Relaxed structures: R-3m BaSiF6(11-20) on I-42d CuGaS2(101)

2 cells of BaSiF6(11-20) on 2 of CuGaS2(101), with [1-102] along [11-1]; the film is strained by +4.8% and +3.9% in the plane and −2.6% along its normal. The learned potential PET-MAD placed the film on the substrate, for up to three pairs of terminations. DFT then relaxed up to 6 Å on each side of the interface, with the rest of the substrate held and the rest of the film rigid, and the same atoms of each slab alone.

The interface (12 Ba, 20 Cu, 72 F, 20 Ga, 40 S and 12 Si atoms), relaxed in r2SCAN+rVV10:
176
Lattice="-2.6528 5.8653 0 -7.9583 -5.8653 0 0 0 57.6" pbc="T T F"
S -6.952 1.563 6.608
S -1.647 1.563 6.608
Cu -8.031 -5.598 7.162
Cu -5.378 0.267 7.162
Cu -8.263 -3.011 7.814
Cu -5.611 2.854 7.814
S -9.19 -0.915 8.114
S -3.884 -0.915 8.114
Ga -7.873 0.956 8.565
Ga -2.568 0.956 8.565
S -6.598 -3.18 9.271
S -3.945 2.685 9.271
Ga -5.313 -1.379 9.86
Ga -2.66 4.486 9.86
S -6.64 0.38 10.444
S -1.335 0.38 10.444
Cu -7.958 -3.727 11.022
Cu -5.305 2.138 11.022
S -9.282 -1.967 11.621
S -3.977 -1.967 11.621
Cu -7.958 -0.2 12.213
Cu -2.653 -0.2 12.213
S -6.632 -4.301 12.802
S -3.979 1.565 12.802
Ga -5.306 -2.533 13.396
Ga -2.653 3.332 13.396
S -6.634 -0.767 13.987
S -1.329 -0.767 13.987
Ga -7.958 -4.866 14.578
Ga -5.306 0.999 14.578
S -6.632 2.767 15.172
S -1.326 2.767 15.172
Cu -7.958 -1.333 15.761
Cu -2.653 -1.333 15.761
S -9.282 0.433 16.353
S -3.977 0.433 16.353
Cu -5.306 -3.666 16.944
Cu -2.653 2.199 16.944
S -6.632 -1.901 17.534
S -3.979 3.964 17.534
Ga -5.306 -0.134 18.127
Ga -2.653 5.732 18.127
S -6.634 1.633 18.719
S -1.329 1.633 18.719
Ga -7.958 -2.466 19.31
Ga -5.306 3.399 19.31
S -9.285 -0.699 19.904
S -3.979 -0.699 19.904
Cu -7.958 1.066 20.493
Cu -2.653 1.066 20.493
S -6.629 -3.033 21.085
S -3.977 2.832 21.085
Cu -5.306 -1.267 21.676
Cu -2.653 4.599 21.676
S -6.632 0.499 22.265
S -1.326 0.499 22.265
Ga -7.958 -3.599 22.859
Ga -5.306 2.266 22.859
S -9.287 -1.833 23.451
S -3.982 -1.833 23.451
Ga -7.931 -0.078 24.049
Ga -2.653 -0.07 24.036
S -6.582 -4.16 24.608
S -4.003 1.678 24.661
Cu -2.671 3.451 25.234
Cu -5.26 -2.4 25.29
S -6.611 -0.619 25.835
S -1.347 -0.64 25.804
Cu -7.848 -4.842 26.363
Cu -5.242 1.111 26.545
S -9.097 -2.979 26.819
S -6.627 2.867 27.106
Ga -8.016 -1.065 27.603
Ga -2.599 -1.217 27.663
Ga -2.953 2.426 27.98
S -9.387 0.593 28.283
S -3.938 0.481 28.359
Ga -5.582 -3.396 28.69
S -3.731 4.046 29.175
S -6.729 -1.612 29.352
F -5.085 -3.678 30.674
F -1.667 -0.153 31.263
F -9.8 0.027 31.294
F -5.516 2.797 31.318
F -4.708 -1.622 31.974
Si -6.937 2.62 32.166
Ba -3.692 1.196 32.348
F -2.848 4.034 32.344
Ba -7.828 -1.608 32.389
Si -0.428 -0.135 32.387
F -6.562 0.954 32.376
F -8.629 -4.303 32.458
F -5.734 -3.462 33.017
F -1.648 -0.349 33.582
F -9.859 -0.03 33.639
F -6.074 2.954 33.589
F -4.525 -0.012 34.633
F -2.927 2.45 34.644
F -8.486 -2.895 34.674
F -6.939 -0.47 34.66
Ba -6.381 -4.605 35.803
F -5.359 -1.897 35.799
Ba -2.384 -1.707 35.802
Si -5.719 -0.238 35.831
F -1.339 1.054 35.82
F -6.083 1.411 35.816
Si -1.734 2.695 35.837
F -2.133 4.336 35.857
F -8.493 -2.944 37.015
F -6.907 -0.491 37.014
F -4.514 -0.012 37.015
F -2.928 2.442 37.014
F -5.577 -3.431 38.113
F -1.598 -0.498 38.113
F -9.822 -0.004 38.111
F -5.843 2.929 38.111
Si -4.383 -3.185 39.301
Ba -7.697 -1.717 39.295
F -4.774 -1.53 39.302
Si -0.404 -0.252 39.301
F -6.643 1.027 39.303
Ba -3.718 1.216 39.295
F -0.795 1.403 39.302
F -2.664 3.96 39.303
F -5.581 -3.424 40.485
F -1.602 -0.491 40.485
F -9.82 -0.012 40.486
F -5.84 2.921 40.486
F -8.496 -2.936 41.583
F -6.903 -0.498 41.584
F -4.517 -0.003 41.583
F -2.924 2.435 41.584
Ba -6.37 -4.649 42.767
F -5.317 -1.905 42.774
Ba -2.391 -1.717 42.767
Si -5.709 -0.252 42.773
F -1.338 1.027 42.774
F -6.101 1.402 42.773
Si -1.73 2.681 42.773
F -2.122 4.335 42.773
F -8.493 -2.944 43.958
F -6.907 -0.491 43.957
F -4.514 -0.012 43.958
F -2.928 2.442 43.957
F -5.577 -3.431 45.056
F -1.598 -0.498 45.056
F -9.822 -0.004 45.054
F -5.843 2.929 45.054
Si -4.383 -3.183 46.233
F -4.778 -1.539 46.244
Si -0.404 -0.25 46.233
F -6.643 1.038 46.247
F -0.799 1.394 46.244
F -2.664 3.971 46.247
Ba -7.697 -1.718 46.295
Ba -3.718 1.215 46.295
F -5.58 -3.431 47.427
F -1.601 -0.498 47.427
F -9.816 0.004 47.425
F -5.837 2.937 47.425
F -8.481 -3.063 48.589
F -6.911 -0.377 48.589
F -4.502 -0.13 48.589
F -2.932 2.556 48.589
Ba -6.369 -4.65 49.673
Ba -2.39 -1.717 49.673
F -5.517 -1.962 49.799
F -9.876 -1.469 49.784
Si -5.706 -0.249 49.825
F -1.538 0.97 49.799
F -5.897 1.464 49.784
Si -1.727 2.684 49.825
F -8.453 -3.118 50.948
F -6.939 -0.301 50.948
F -4.474 -0.185 50.948
F -2.96 2.632 50.948

The strained slab of R-3m BaSiF6(11-20) alone (12 Ba, 72 F and 12 Si atoms), relaxed in r2SCAN+rVV10:
96
Lattice="-2.6528 5.8653 0 -7.9583 -5.8653 0 0 0 33.6" pbc="T T F"
F -5.585 -3.237 6.91
F -1.607 -0.304 6.91
F -9.742 -0.205 6.909
F -5.763 2.729 6.91
Si -4.348 -3.188 8.032
Si -0.368 -0.255 8.031
F -8.513 -4.408 8.072
F -4.533 -1.475 8.072
F -6.814 0.966 8.068
F -2.835 3.898 8.067
Ba -7.663 -1.723 8.176
Ba -3.684 1.21 8.176
F -5.548 -3.313 9.272
F -1.569 -0.381 9.271
F -9.779 -0.136 9.272
F -5.8 2.796 9.273
F -8.45 -2.93 10.421
F -6.88 -0.512 10.42
F -4.47 0.003 10.42
F -2.9 2.421 10.419
Ba -6.337 -4.654 11.548
Ba -2.358 -1.721 11.548
F -5.293 -1.9 11.599
Si -5.675 -0.254 11.604
F -1.314 1.033 11.598
F -6.058 1.392 11.601
Si -1.696 2.679 11.605
F -2.079 4.324 11.602
F -8.458 -2.949 12.781
F -6.873 -0.495 12.78
F -4.479 -0.016 12.781
F -2.893 2.438 12.78
F -5.542 -3.435 13.879
F -1.563 -0.502 13.879
F -9.788 -0.008 13.877
F -5.809 2.925 13.877
Si -4.348 -3.189 15.067
Ba -7.662 -1.721 15.061
F -4.74 -1.534 15.068
Si -0.369 -0.256 15.067
F -6.608 1.023 15.069
Ba -3.683 1.212 15.061
F -0.76 1.398 15.068
F -2.629 3.956 15.069
F -5.546 -3.428 16.251
F -1.567 -0.495 16.251
F -9.785 -0.016 16.252
F -5.806 2.917 16.252
F -8.461 -2.94 17.349
F -4.482 -0.008 17.349
F -6.868 -0.502 17.351
F -2.889 2.43 17.351
Ba -6.336 -4.654 18.533
F -5.282 -1.91 18.54
Ba -2.357 -1.721 18.533
Si -5.675 -0.256 18.538
F -1.303 1.023 18.54
F -6.066 1.398 18.539
Si -1.696 2.676 18.538
F -2.087 4.331 18.539
F -8.458 -2.949 19.724
F -6.873 -0.495 19.723
F -4.479 -0.016 19.724
F -2.893 2.438 19.723
F -5.542 -3.435 20.822
F -1.563 -0.502 20.822
F -9.788 -0.008 20.82
F -5.809 2.925 20.82
Si -4.348 -3.187 21.999
F -4.743 -1.543 22.01
Si -0.369 -0.254 21.999
F -6.609 1.034 22.013
F -0.764 1.39 22.01
F -2.63 3.967 22.013
Ba -7.662 -1.722 22.061
Ba -3.683 1.211 22.061
F -5.545 -3.435 23.193
F -1.566 -0.503 23.193
F -9.781 0 23.192
F -5.802 2.932 23.192
F -8.446 -3.067 24.355
F -6.876 -0.381 24.355
F -4.467 -0.134 24.355
F -2.897 2.552 24.355
Ba -6.334 -4.654 25.439
Ba -2.355 -1.721 25.439
F -9.841 -1.473 25.55
F -5.862 1.46 25.55
F -5.482 -1.967 25.565
Si -5.671 -0.253 25.591
F -1.503 0.966 25.565
Si -1.692 2.68 25.591
F -8.418 -3.122 26.714
F -6.904 -0.305 26.714
F -4.439 -0.189 26.714
F -2.925 2.627 26.714
